Relaxed structures from a DFT study of the Al vacancy at the threading mixed (a+c) dislocation in AlN (P63mc)

They can include metastable forms and reference structures, such as a clean host or a free molecule. Learned potentials proposed many of the starting structures, and made any amorphous part.

The defect in the dipole's cell (Al335N336, charge -2, net moment 1 μB), relaxed in r2SCAN:
671
Lattice="18.421 -18.8895 1.8583 18.7425 18.8895 -2.6399 0 0 9.9566" pbc="T T T"
N 22.907 11.656 -1.533
Al 27.496 7.23 -1.4
N 16.738 11.739 -1.448
N 19.85 11.697 -1.407
Al 25.945 9.851 -1.26
N 21.582 14.376 -1.258
N 15.416 14.496 -1.256
Al 13.517 9.957 -1.155
N 18.517 14.421 -1.201
Al 26.073 4.577 -1.051
Al 24.44 7.208 -1.078
Al 15.117 7.213 -0.996
Al 22.881 9.872 -0.991
Al 24.47 12.519 -1.006
Al 23.037 4.521 -0.851
Al 18.262 7.219 -0.881
Al 21.37 7.204 -0.908
Al 16.662 9.927 -0.928
Al 19.791 9.898 -0.88
Al 15.168 12.665 -0.895
N 20.402 17.1 -0.947
N 17.321 17.162 -0.92
Al 27.883 2.021 -0.795
Al 16.835 4.521 -0.799
Al 19.958 4.522 -0.774
Al 18.311 12.604 -0.766
Al 21.414 12.57 -0.804
Al 31.385 1.281 -0.695
Al 24.839 1.848 -0.7
Al 34.498 1.007 -0.62
Al 18.678 1.823 -0.587
Al 21.764 1.82 -0.621
Al 26.681 -0.824 -0.462
Al 16.988 15.331 -0.538
Al 20.089 15.284 -0.544
N 31.879 4.683 -0.279
Al 18.904 18.008 -0.244
Al 9.442 0.454 -0.069
Al 33.419 3.714 -0.082
N 7.093 4.406 -0.013
Al 28.805 -3.522 0.102
Al 6.553 0.775 0.063
Al 3.495 0.864 0.077
Al 13.182 -3.681 0.241
N 29.007 4.621 0.346
N 8.832 7.08 0.298
Al 5.43 3.533 0.394
N 10.397 9.875 0.436
N 10.381 4.262 0.486
N 27.451 7.242 0.479
Al 30.453 -6.124 0.57
N 8.73 -4.671 0.646
N 30.592 -4.22 0.61
Al 8.622 3.435 0.606
N 25.908 9.877 0.625
Al 11.773 -6.376 0.72
Al 7.195 6.202 0.7
N 11.97 7.107 0.653
N 7.183 -7.28 0.803
Al 30.579 3.817 0.764
N 26.059 4.559 0.83
N 24.42 7.211 0.809
N 13.538 9.921 0.763
N 32.667 -1.533 0.95
Al 29.031 6.381 0.9
N 15.135 7.188 0.917
N 22.859 9.888 0.901
N 24.423 12.558 0.881
Al 10.263 -9.026 0.988
Al 10.282 -3.877 1.014
N 13.679 4.41 0.965
N 23.042 4.512 1.041
Al 10.368 6.128 1.044
N 18.274 7.211 1.023
N 21.369 7.203 0.987
N 16.674 9.928 0.98
N 19.788 9.906 1.02
N 15.166 12.675 1.012
Al 32.263 -3.417 1.106
N 27.918 1.951 1.09
N 16.856 4.496 1.109
N 19.973 4.509 1.126
Al 27.481 8.998 1.051
N 18.299 12.622 1.136
N 21.385 12.597 1.092
Al 8.752 -6.419 1.215
N 5.836 -4.58 1.181
N 31.376 1.452 1.2
N 24.848 1.833 1.195
Al 11.943 8.981 1.193
N 29.557 -0.554 1.29
N 34.494 1.053 1.286
N 12.498 1.613 1.33
N 15.602 1.765 1.312
N 18.695 1.804 1.315
N 21.778 1.806 1.279
Al 25.99 6.343 1.31
N 26.63 -0.819 1.426
Al 27.634 3.741 1.387
Al 13.559 6.266 1.419
Al 24.414 8.983 1.379
Al 13.518 11.774 1.38
N 20.039 15.322 1.355
N 16.941 15.362 1.365
N 7.8 -1.973 1.508
N 20.51 -0.904 1.512
N 23.584 -0.896 1.477
Al 12.157 3.447 1.54
Al 22.931 6.308 1.543
Al 15.078 9.03 1.469
N 4.735 -1.839 1.621
N 11.317 -1.335 1.636
N 14.348 -0.993 1.636
N 17.431 -0.915 1.562
Al 24.615 3.636 1.626
Al 16.715 6.321 1.6
Al 19.839 6.317 1.635
Al 18.221 9.022 1.594
Al 21.335 8.992 1.563
Al 16.687 11.741 1.626
Al 22.916 11.651 1.556
N 22.322 -14.393 1.717
N 19.211 -14.337 1.736
Al 7.393 -3.753 1.742
N 19.229 -3.611 1.741
N 22.311 -3.617 1.7
N 25.4 -3.595 1.71
Al 34.266 -0.793 1.651
Al 31.317 -0.53 1.745
Al 15.32 3.589 1.716
Al 21.547 3.615 1.741
Al 19.831 11.691 1.672
Al 15.246 14.484 1.75
N 18.86 18.052 1.654
N 9.414 0.483 1.795
Al 26.447 0.997 1.831
Al 18.449 3.619 1.771
N 33.392 3.797 1.789
Al 21.553 14.356 1.825
N 16.16 -14.261 1.897
N 20.931 -11.689 1.874
N 24.075 -11.746 1.927
N 22.542 -9.027 1.923
N 20.929 -6.318 1.861
N 24.047 -6.33 1.883
N 16.169 -3.631 1.863
Al 23.361 0.918 1.908
Al 29.534 1.315 1.866
Al 18.455 14.396 1.863
Al 18.839 -17.978 1.966
N 17.838 -11.642 1.979
N 19.428 -8.992 1.957
N 25.683 -9.046 2.037
N 17.84 -6.306 1.959
N 27.194 -6.298 2.029
Al 4.405 -3.648 1.999
N 28.471 -3.444 1.95
N 6.561 0.813 1.953
Al 14.124 0.839 2.01
N 3.513 0.893 1.976
Al 17.192 0.903 1.985
Al 20.275 0.909 1.958
Al 33.023 2.014 2.032
N 16.345 -8.977 2.137
N 13.155 -3.757 2.108
Al 25.175 -1.771 2.129
Al 28.233 -1.62 2.105
Al 17.274 17.118 2.147
Al 20.362 17.072 2.126
Al 20.731 -15.301 2.224
N 14.78 -6.34 2.191
Al 19.01 -1.8 2.196
Al 22.089 -1.801 2.152
Al 11.174 0.526 2.18
Al 17.667 -15.255 2.308
N 14.774 -11.604 2.26
Al 15.943 -1.821 2.281
Al 9.483 -1.477 2.338
Al 6.345 -1.021 2.291
N 5.449 3.565 2.301
Al 22.473 -12.622 2.426
Al 17.735 -4.504 2.449
Al 20.799 -4.508 2.358
Al 23.896 -4.504 2.354
Al 27 -4.448 2.431
Al 12.898 -1.968 2.4
Al 3.244 -0.928 2.354
Al 19.375 -12.583 2.457
Al 20.983 -9.906 2.509
Al 24.103 -9.937 2.546
N 13.272 -8.973 2.46
Al 19.403 -7.2 2.519
Al 22.501 -7.217 2.476
N 30.407 -6.286 2.465
N 8.63 3.431 2.493
N 30.433 3.746 2.537
Al 17.903 -9.879 2.623
Al 25.641 -7.21 2.566
N 11.722 -6.345 2.599
N 7.216 6.213 2.609
Al 16.322 -12.535 2.653
N 11.732 -11.599 2.682
Al 27.246 -9.958 2.738
Al 16.347 -7.202 2.696
Al 14.72 -4.551 2.658
Al 8.189 1.594 2.654
Al 5.108 1.738 2.666
Al 2.023 1.796 2.674
Al 28.796 -7.157 2.844
Al 30.373 -4.346 2.779
N 10.154 -3.666 2.784
Al 31.971 4.625 2.835
N 28.963 6.367 2.781
N 8.836 8.907 2.795
Al 14.845 -9.856 2.89
N 10.212 -8.998 2.869
N 27.431 8.98 2.935
Al 13.302 -7.212 3.02
N 32.217 -3.4 3.023
N 10.421 6.12 2.967
Al 13.301 -12.489 3.057
N 8.697 -6.365 3.094
Al 11.71 -4.558 3.115
Al 7.096 4.371 3.05
N 11.974 8.964 3.111
N 25.933 6.317 3.197
Al 11.794 -9.86 3.279
N 27.529 3.682 3.251
N 13.589 6.245 3.329
N 24.378 8.969 3.268
N 13.567 11.809 3.27
N 12.146 3.449 3.435
N 22.891 6.286 3.438
Al 8.804 7.083 3.361
N 15.101 9.027 3.378
N 22.904 11.657 3.445
Al 10.27 -7.253 3.463
N 34.219 -0.767 3.54
N 24.548 3.603 3.517
Al 29.104 4.617 3.465
N 16.714 6.304 3.505
N 19.818 6.299 3.536
N 18.225 9.019 3.497
N 21.32 8.986 3.459
Al 10.367 9.911 3.519
N 16.715 11.763 3.534
N 7.294 -3.669 3.607
N 31.299 -0.525 3.613
N 15.301 3.564 3.623
N 21.499 3.585 3.641
Al 10.429 4.306 3.574
Al 27.495 7.232 3.578
N 19.842 11.702 3.571
N 26.396 0.97 3.733
N 18.416 3.592 3.674
Al 11.954 7.144 3.715
Al 25.944 9.852 3.718
N 21.575 14.377 3.719
N 15.317 14.552 3.698
Al 8.845 -4.629 3.764
N 23.307 0.885 3.81
N 29.505 1.303 3.751
Al 13.496 9.986 3.842
N 18.496 14.425 3.766
N 18.853 -17.946 3.868
Al 7.228 -7.264 3.901
N 4.34 -3.602 3.89
N 14.098 0.802 3.905
N 17.155 0.867 3.884
N 20.227 0.876 3.86
N 33.016 2.053 3.908
Al 26.07 4.58 3.926
Al 24.438 7.209 3.9
N 25.126 -1.799 4.035
Al 32.599 -1.72 3.994
N 28.194 -1.623 3.984
Al 13.657 4.464 4.026
Al 15.112 7.222 3.982
Al 16.65 9.94 4.049
Al 22.879 9.873 3.987
Al 24.468 12.519 3.972
N 20.396 17.101 4.028
N 20.747 -15.274 4.126
N 18.962 -1.833 4.095
N 22.039 -1.832 4.053
N 11.155 0.553 4.055
Al 23.034 4.525 4.127
Al 18.258 7.225 4.097
Al 21.368 7.206 4.07
Al 19.788 9.901 4.098
Al 15.126 12.691 4.084
N 17.31 17.17 4.054
N 17.671 -15.223 4.203
N 15.899 -1.861 4.177
N 9.429 -1.379 4.239
N 6.289 -0.968 4.193
Al 27.877 2.024 4.173
Al 16.833 4.524 4.179
Al 19.955 4.524 4.204
Al 18.303 12.608 4.214
Al 21.411 12.571 4.174
N 22.481 -12.603 4.328
Al 5.843 -4.601 4.279
N 17.686 -4.534 4.342
N 20.755 -4.532 4.257
N 23.85 -4.528 4.26
N 26.931 -4.496 4.308
N 12.878 -2.023 4.279
N 3.193 -0.881 4.254
Al 34.468 0.971 4.341
Al 31.376 1.252 4.27
Al 24.827 1.858 4.275
N 19.372 -12.563 4.353
N 20.97 -9.901 4.408
N 19.37 -7.211 4.415
N 22.476 -7.229 4.378
Al 29.564 -0.513 4.399
Al 12.501 1.685 4.4
Al 15.586 1.8 4.386
Al 18.674 1.825 4.391
Al 21.757 1.823 4.358
Al 16.991 15.342 4.442
Al 20.084 15.285 4.431
N 16.306 -12.508 4.539
N 17.878 -9.872 4.515
N 24.101 -9.939 4.452
N 25.617 -7.234 4.476
N 14.655 -4.587 4.541
Al 26.617 -0.783 4.524
N 8.139 1.653 4.545
Al 17.363 -17.036 4.593
N 16.3 -7.214 4.585
Al 7.744 -2.046 4.607
Al 17.416 -0.889 4.64
Al 20.492 -0.886 4.591
Al 23.566 -0.879 4.556
N 1.981 1.84 4.574
N 5.068 1.784 4.565
N 28.764 -7.192 4.742
N 30.065 -4.386 4.683
Al 28.473 -3.459 4.729
Al 4.697 -1.871 4.698
Al 11.288 -1.211 4.731
Al 14.335 -0.947 4.712
N 31.887 4.68 4.7
Al 18.904 18.011 4.736
Al 19.245 -14.375 4.819
Al 22.341 -14.423 4.791
N 14.807 -9.856 4.776
Al 19.218 -3.594 4.822
Al 22.293 -3.601 4.78
Al 25.388 -3.577 4.808
N 13.262 -12.484 4.933
N 13.243 -7.237 4.904
Al 20.925 -6.306 4.939
Al 16.169 -3.605 4.949
Al 9.44 0.455 4.91
Al 33.419 3.697 4.893
Al 16.215 -14.309 4.989
Al 24.072 -11.754 4.997
Al 20.946 -11.703 4.952
Al 19.442 -8.991 5.039
Al 22.541 -9.022 4.998
Al 17.847 -6.294 5.043
Al 24.034 -6.313 4.952
N 11.625 -4.637 4.983
Al 6.55 0.775 5.041
N 7.092 4.405 4.966
Al 17.874 -11.66 5.067
Al 25.671 -9.037 5.104
Al 27.166 -6.254 5.097
Al 3.49 0.863 5.055
N 11.747 -9.876 5.16
Al 16.375 -8.976 5.226
Al 13.18 -3.681 5.22
N 10.212 -7.282 5.342
Al 14.802 -6.321 5.285
N 29.014 4.622 5.325
N 8.83 7.079 5.279
Al 14.832 -11.625 5.355
Al 5.428 3.533 5.373
N 10.385 9.871 5.431
Al 30.3 -6.083 5.509
N 10.381 4.262 5.466
N 27.454 7.241 5.458
Al 13.317 -8.987 5.554
N 8.728 -4.67 5.625
Al 8.622 3.436 5.584
N 11.971 7.109 5.632
N 25.909 9.876 5.603
Al 11.773 -6.376 5.698
Al 30.586 3.807 5.732
Al 7.194 6.202 5.679
Al 11.793 -11.627 5.781
N 7.181 -7.279 5.782
N 26.058 4.562 5.807
N 24.421 7.211 5.787
N 13.549 9.926 5.751
N 32.64 -1.536 5.914
N 13.68 4.41 5.943
Al 29.035 6.38 5.878
N 15.137 7.188 5.894
N 22.861 9.887 5.879
N 24.426 12.556 5.859
Al 10.262 -9.025 5.966
Al 10.28 -3.877 5.992
N 23.041 4.514 6.02
Al 10.37 6.13 6.021
N 18.274 7.211 6.001
N 21.37 7.203 5.965
Al 27.482 8.997 6.029
N 16.678 9.931 5.955
N 19.791 9.904 5.997
N 15.186 12.708 5.991
N 27.919 1.96 6.061
N 16.856 4.496 6.087
N 19.973 4.509 6.104
N 18.312 12.623 6.116
N 21.39 12.595 6.07
Al 8.752 -6.419 6.194
N 5.833 -4.579 6.159
N 34.484 1.06 6.247
N 31.38 1.468 6.165
N 24.845 1.84 6.174
Al 11.948 8.99 6.165
N 29.558 -0.518 6.278
N 12.499 1.613 6.308
N 15.602 1.765 6.29
N 18.694 1.804 6.293
N 21.777 1.807 6.258
Al 25.99 6.344 6.289
Al 13.488 11.834 6.313
N 20.069 15.324 6.329
N 17.031 15.375 6.338
N 26.609 -0.785 6.417
Al 27.635 3.747 6.36
Al 13.56 6.268 6.396
Al 15.081 9.033 6.443
Al 24.416 8.983 6.357
N 17.321 -16.995 6.488
N 28.175 -3.316 6.547
Al 32.436 -3.305 6.454
N 7.798 -1.972 6.486
N 17.43 -0.915 6.541
N 20.509 -0.904 6.492
N 23.579 -0.895 6.456
Al 12.158 3.447 6.518
Al 22.931 6.309 6.522
Al 21.337 8.991 6.541
Al 22.92 11.649 6.534
N 4.732 -1.838 6.599
N 11.317 -1.334 6.614
N 14.347 -0.993 6.615
Al 34.271 -0.775 6.629
Al 24.614 3.641 6.606
Al 16.715 6.321 6.578
Al 19.839 6.317 6.613
Al 18.223 9.022 6.571
Al 16.692 11.742 6.597
N 18.888 18.06 6.633
N 22.32 -14.394 6.695
N 19.207 -14.341 6.715
Al 7.392 -3.753 6.72
N 19.229 -3.612 6.721
N 22.311 -3.617 6.683
N 25.404 -3.592 6.719
Al 31.315 -0.498 6.724
Al 15.32 3.59 6.694
Al 18.449 3.619 6.749
Al 21.547 3.615 6.72
Al 19.838 11.687 6.65
N 20.928 -6.319 6.84
N 16.169 -3.631 6.842
N 9.414 0.484 6.773
Al 26.447 1.021 6.82
N 33.393 3.798 6.767
Al 21.57 14.354 6.804
Al 15.379 14.492 6.808
Al 18.828 -17.984 6.943
N 16.157 -14.269 6.873
N 20.93 -11.691 6.852
N 24.074 -11.746 6.906
N 19.427 -8.993 6.936
N 22.541 -9.027 6.902
N 17.839 -6.307 6.938
N 24.045 -6.33 6.86
N 6.559 0.813 6.931
Al 20.275 0.909 6.938
Al 23.361 0.92 6.887
Al 29.542 1.354 6.855
Al 18.503 14.394 6.851
N 17.837 -11.645 6.958
N 25.683 -9.045 7.016
N 27.191 -6.278 7.016
Al 4.403 -3.648 6.976
Al 14.124 0.839 6.988
N 3.511 0.894 6.953
Al 17.192 0.903 6.964
Al 33.025 2.019 7.018
N 16.345 -8.978 7.115
N 13.155 -3.757 7.086
Al 22.09 -1.8 7.134
Al 25.176 -1.763 7.116
Al 28.236 -1.564 7.06
Al 17.31 17.13 7.128
Al 20.38 17.072 7.106
Al 20.728 -15.303 7.202
N 14.775 -11.605 7.239
N 14.781 -6.34 7.169
Al 19.01 -1.8 7.175
Al 11.174 0.526 7.158
Al 17.661 -15.265 7.284
Al 20.8 -4.509 7.338
Al 23.901 -4.508 7.34
Al 15.943 -1.821 7.26
Al 9.483 -1.476 7.316
Al 6.344 -1.021 7.268
Al 3.243 -0.928 7.332
N 5.449 3.567 7.28
Al 19.374 -12.586 7.435
Al 22.472 -12.622 7.404
N 13.273 -8.974 7.438
N 30.407 -6.323 7.351
Al 17.735 -4.505 7.428
Al 12.897 -1.968 7.378
Al 20.982 -9.906 7.487
Al 24.103 -9.935 7.523
Al 19.403 -7.201 7.497
Al 22.502 -7.217 7.454
Al 25.647 -7.206 7.539
Al 27.054 -4.458 7.458
N 8.63 3.433 7.472
N 30.431 3.732 7.51
Al 16.321 -12.54 7.631
Al 17.902 -9.881 7.601
N 11.723 -6.346 7.577
Al 14.72 -4.551 7.636
Al 8.189 1.595 7.632
Al 5.107 1.739 7.644
N 7.219 6.218 7.588
N 11.735 -11.6 7.66
Al 27.244 -9.958 7.721
Al 16.347 -7.203 7.675
Al 2.022 1.798 7.652
N 10.214 -8.999 7.847
Al 28.846 -7.123 7.802
N 10.155 -3.666 7.762
Al 31.967 4.621 7.811
N 28.965 6.362 7.76
Al 14.846 -9.857 7.869
N 10.422 6.122 7.944
N 27.432 8.978 7.913
Al 13.303 -12.492 8.034
Al 13.302 -7.212 7.999
Al 7.096 4.374 8.029
N 8.699 -6.366 8.072
Al 11.711 -4.559 8.093
N 11.985 8.958 8.085
N 32.503 -3.229 8.229
N 27.53 3.677 8.227
N 25.935 6.315 8.175
N 24.38 8.968 8.246
N 13.604 11.78 8.249
Al 11.796 -9.861 8.257
N 13.591 6.242 8.308
Al 8.809 7.09 8.34
Al 10.271 -7.254 8.441
N 12.146 3.448 8.413
Al 29.104 4.612 8.442
N 22.893 6.284 8.416
N 15.115 9.013 8.355
N 21.323 8.983 8.437
N 34.299 -0.694 8.516
N 24.552 3.597 8.498
N 16.718 6.299 8.483
N 19.821 6.296 8.514
N 18.233 9.011 8.475
Al 10.394 9.923 8.482
N 7.298 -3.669 8.585
N 31.347 -0.473 8.584
N 15.302 3.563 8.602
N 21.502 3.582 8.619
Al 10.428 4.306 8.551
Al 8.848 -4.63 8.742
N 26.417 0.954 8.721
N 29.511 1.308 8.739
N 18.418 3.59 8.653
Al 11.955 7.141 8.692
N 18.849 -17.944 8.845
N 20.233 0.875 8.839
N 23.317 0.88 8.788
Al 7.23 -7.265 8.879
N 4.351 -3.602 8.867
N 14.099 0.801 8.884
N 17.158 0.867 8.863
N 33.03 2.072 8.9
N 22.058 -1.833 9.034
N 25.163 -1.803 9.016
N 28.291 -1.709 8.959
Al 32.706 -1.584 9.019
N 11.157 0.553 9.033
Al 13.657 4.462 9.004
N 20.747 -15.273 9.104
N 18.97 -1.834 9.074
N 17.67 -15.222 9.178
N 20.776 -4.53 9.237
N 23.913 -4.526 9.242
N 15.902 -1.861 9.156
N 9.431 -1.379 9.218
N 6.294 -0.968 9.171
N 3.204 -0.88 9.232
N 19.373 -12.562 9.331
N 22.482 -12.6 9.307
Al 5.85 -4.603 9.257
N 17.693 -4.533 9.32
N 12.88 -2.023 9.257
N 20.974 -9.898 9.386
N 24.109 -9.932 9.431
N 19.376 -7.209 9.393
N 22.49 -7.223 9.358
N 27.172 -4.451 9.368
Al 29.608 -0.521 9.364
Al 12.501 1.684 9.378
Al 15.588 1.799 9.365
N 16.306 -12.508 9.516
N 17.88 -9.871 9.493
N 25.653 -7.216 9.453
N 14.657 -4.587 9.52
Al 23.591 -0.883 9.535
N 8.142 1.654 9.523
N 5.072 1.785 9.543
Al 17.359 -17.034 9.568
N 27.269 -9.966 9.638
N 16.303 -7.214 9.563
Al 7.747 -2.047 9.585
Al 17.42 -0.891 9.618
Al 20.503 -0.889 9.569
N 1.99 1.843 9.552
N 28.861 -7.136 9.739
Al 4.705 -1.871 9.676
Al 11.29 -1.212 9.709
Al 14.337 -0.948 9.69
Al 19.244 -14.374 9.797
Al 22.342 -14.421 9.769
N 14.807 -9.857 9.754
Al 19.229 -3.595 9.8
Al 22.326 -3.603 9.755
Al 25.477 -3.573 9.777
N 13.261 -12.488 9.912
Al 20.947 -11.701 9.931
N 13.244 -7.237 9.882
Al 20.933 -6.305 9.918
Al 24.054 -6.311 9.934
Al 16.173 -3.605 9.927
Al 16.215 -14.308 9.968
Al 24.075 -11.75 9.975
Al 17.874 -11.659 10.044
Al 19.444 -8.99 10.017
Al 22.545 -9.019 9.977
Al 17.851 -6.294 10.021
N 11.627 -4.637 9.961
N 11.747 -9.878 10.138
Al 25.679 -9.029 10.085
Al 27.223 -6.265 10.085
Al 16.375 -8.976 10.204
Al 14.831 -11.626 10.332
N 10.213 -7.282 10.32
Al 14.803 -6.321 10.264
Al 13.317 -8.988 10.533
Al 11.793 -11.629 10.76
N 17.34 -16.977 11.467
